Relaxed structures: NaGeCl3

Biaxial strain was applied to NaGeCl3 in the (0001) plane. Positive strain is tensile. Indices refer to the conventional cell of the ordered crystal (R3c). The atoms and the rest of the lattice relaxed, so that the only stress is the imposed one.

NaGeCl3 (R3c), relaxed in PBEsol (our DFT code):
{"group": "R3c", "cell": {"a": 7.049, "c": 18.934}, "sites": [["Cl", "18b", 0.0019, 0.2812, 0.1056], ["Ge", "6a", 0, 0, 0.1786], ["Na", "6a", 0, 0, 0.4951]]}

NaGeCl3 (R3c), relaxed in GAM (VASP):
{"group": "R3c", "cell": {"a": 7.237, "c": 20.082}, "sites": [["Cl", "18b", 0.0266, 0.2897, 0.1062], ["Ge", "6a", 0, 0, 0.1742], ["Na", "6a", 0, 0, 0.4978]]}

NaGeCl3 (R3c), relaxed in r2SCAN+D3(BJ)-ATM (our DFT code):
{"group": "R3c", "cell": {"a": 7.126, "c": 19.52}, "sites": [["Cl", "18b", 0.0298, 0.2889, 0.1057], ["Ge", "6a", 0, 0, 0.1752], ["Na", "6a", 0, 0, 0.4983]]}

NaGeCl3 (R3c), relaxed in vdW-DF2 (SIESTA):
{"group": "R3c", "cell": {"a": 7.146, "c": 18.867}, "sites": [["Cl", "18b", 0.0378, 0.3709, 0.5636], ["Ge", "6a", 0, 0, 0.3133], ["Na", "6a", 0, 0, 0.0054]]}

NaGeCl3 (R3c), +0.75% biaxial strain in the (0001) plane, relaxed in r2SCAN (our DFT code):
{"group": "R3c", "cell": {"a": 7.238, "c": 19.896}, "sites": [["Cl", "18b", 0.0428, 0.2896, 0.1058], ["Ge", "6a", 0, 0, 0.173], ["Na", "6a", 0, 0, 0.0003]]}

NaGeCl3 (R3c), +0.75% biaxial strain in the (0001) plane, relaxed in PBEsol (our DFT code):
{"group": "R3c", "cell": {"a": 7.102, "c": 18.805}, "sites": [["Cl", "18b", 0.0036, 0.28, 0.1058], ["Ge", "6a", 0, 0, 0.179], ["Na", "6a", 0, 0, 0.4943]]}

NaGeCl3 (R3c), +0.75% biaxial strain in the (0001) plane, relaxed in GAM (VASP):
{"group": "R3c", "cell": {"a": 7.29, "c": 19.938}, "sites": [["Cl", "18b", 0.0732, 0.3782, 0.5604], ["Ge", "6a", 0, 0, 0.3253], ["Na", "6a", 0, 0, 0.003]]}

NaGeCl3 (R3c), +0.75% biaxial strain in the (0001) plane, relaxed in r2SCAN+D3(BJ)-ATM (our DFT code):
{"group": "R3c", "cell": {"a": 7.182, "c": 19.342}, "sites": [["Cl", "18b", 0.0312, 0.2874, 0.1058], ["Ge", "6a", 0, 0, 0.1759], ["Na", "6a", 0, 0, 0.4972]]}

NaGeCl3 (R3c), +0.75% biaxial strain in the (0001) plane, relaxed in vdW-DF2 (SIESTA):
{"group": "R3c", "cell": {"a": 7.203, "c": 18.754}, "sites": [["Cl", "18b", 0.0022, 0.2943, 0.1035], ["Ge", "6a", 0, 0, 0.1864], ["Na", "6a", 0, 0, 0.4938]]}

NaGeCl3 (R3c), +1.5% biaxial strain in the (0001) plane, relaxed in r2SCAN (our DFT code):
{"group": "R3c", "cell": {"a": 7.292, "c": 19.774}, "sites": [["Cl", "18b", 0.0899, 0.3783, 0.5608], ["Ge", "6a", 0, 0, 0.3266], ["Na", "6a", 0, 0, 0.0004]]}

NaGeCl3 (R3c), +1.5% biaxial strain in the (0001) plane, relaxed in PBEsol (our DFT code):
{"group": "R3c", "cell": {"a": 7.155, "c": 18.689}, "sites": [["Cl", "18b", 0.0054, 0.2789, 0.1059], ["Ge", "6a", 0, 0, 0.1793], ["Na", "6a", 0, 0, 0.4935]]}

NaGeCl3 (R3c), +1.5% biaxial strain in the (0001) plane, relaxed in GAM (VASP):
{"group": "R3c", "cell": {"a": 7.345, "c": 19.8}, "sites": [["Cl", "18b", 0.0763, 0.3794, 0.5602], ["Ge", "6a", 0, 0, 0.3249], ["Na", "6a", 0, 0, 0.0038]]}

NaGeCl3 (R3c), +1.5% biaxial strain in the (0001) plane, relaxed in r2SCAN+D3(BJ)-ATM (our DFT code):
{"group": "R3c", "cell": {"a": 7.235, "c": 19.181}, "sites": [["Cl", "18b", 0.0327, 0.2861, 0.106], ["Ge", "6a", 0, 0, 0.1765], ["Na", "6a", 0, 0, 0.4962]]}

NaGeCl3 (R3c), +1.5% biaxial strain in the (0001) plane, relaxed in vdW-DF2 (SIESTA):
{"group": "R3c", "cell": {"a": 7.256, "c": 18.616}, "sites": [["Cl", "18b", 0.0441, 0.374, 0.5628], ["Ge", "6a", 0, 0, 0.3135], ["Na", "6a", 0, 0, 0.0075]]}

NaGeCl3 (R3c), +2.25% biaxial strain in the (0001) plane, relaxed in r2SCAN (our DFT code) (doubtful: two programs disagree under PBEsol):
{"group": "R3c", "cell": {"a": 7.346, "c": 19.66}, "sites": [["Cl", "18b", 0.0934, 0.3793, 0.5607], ["Ge", "6a", 0, 0, 0.3262], ["Na", "6a", 0, 0, 0.001]]}

NaGeCl3 (R3c), +2.25% biaxial strain in the (0001) plane, relaxed in PBEsol (our DFT code) (doubtful: two programs disagree under PBEsol):
{"group": "R3c", "cell": {"a": 7.208, "c": 18.589}, "sites": [["Cl", "18b", 0.0631, 0.3888, 0.5606], ["Ge", "6a", 0, 0, 0.3204], ["Na", "6a", 0, 0, 0.0071]]}

NaGeCl3 (R3c), +2.25% biaxial strain in the (0001) plane, relaxed in GAM (VASP):
{"group": "R3c", "cell": {"a": 7.399, "c": 19.653}, "sites": [["Cl", "18b", 0.0319, 0.2861, 0.1066], ["Ge", "6a", 0, 0, 0.1756], ["Na", "6a", 0, 0, 0.4953]]}

NaGeCl3 (R3c), +2.25% biaxial strain in the (0001) plane, relaxed in r2SCAN+D3(BJ)-ATM (our DFT code):
{"group": "R3c", "cell": {"a": 7.289, "c": 19.019}, "sites": [["Cl", "18b", 0.0828, 0.382, 0.5606], ["Ge", "6a", 0, 0, 0.3228], ["Na", "6a", 0, 0, 0.0048]]}

NaGeCl3 (R3c), +2.25% biaxial strain in the (0001) plane, relaxed in vdW-DF2 (SIESTA):
{"group": "R3c", "cell": {"a": 7.31, "c": 18.488}, "sites": [["Cl", "18b", 0.0469, 0.3756, 0.5625], ["Ge", "6a", 0, 0, 0.3132], ["Na", "6a", 0, 0, 0.0088]]}

NaGeCl3 (R3c), +2.25% biaxial strain in the (0001) plane, other dimensions held, relaxed in r2SCAN (our DFT code):
{"group": "R3c", "cell": {"a": 7.346, "c": 20.03}, "sites": [["Cl", "18b", 0.0973, 0.3774, 0.5607], ["Ge", "6a", 0, 0, 0.3276], ["Na", "6a", 0, 0, 0.4995]]}

NaGeCl3 (R3c), +2.25% biaxial strain in the (0001) plane, other dimensions held, relaxed in PBEsol (our DFT code):
{"group": "R3c", "cell": {"a": 7.208, "c": 18.933}, "sites": [["Cl", "18b", 0.0656, 0.3874, 0.5606], ["Ge", "6a", 0, 0, 0.3221], ["Na", "6a", 0, 0, 0.0054]]}

NaGeCl3 (R3c), +2.25% biaxial strain in the (0001) plane, other dimensions held, relaxed in GAM (VASP):
{"group": "R3c", "cell": {"a": 7.399, "c": 20.076}, "sites": [["Cl", "18b", 0.0355, 0.2874, 0.1066], ["Ge", "6a", 0, 0, 0.1739], ["Na", "6a", 0, 0, 0.4969]]}

NaGeCl3 (R3c), +2.25% biaxial strain in the (0001) plane, other dimensions held, relaxed in r2SCAN+D3(BJ)-ATM (our DFT code):
{"group": "R3c", "cell": {"a": 7.289, "c": 19.522}, "sites": [["Cl", "18b", 0.0866, 0.3798, 0.5606], ["Ge", "6a", 0, 0, 0.325], ["Na", "6a", 0, 0, 0.0026]]}

NaGeCl3 (R3c), +2.25% biaxial strain in the (0001) plane, other dimensions held, relaxed in vdW-DF2 (SIESTA):
{"group": "R3c", "cell": {"a": 7.31, "c": 18.881}, "sites": [["Cl", "18b", 0.0499, 0.3747, 0.5623], ["Ge", "6a", 0, 0, 0.3159], ["Na", "6a", 0, 0, 0.0067]]}
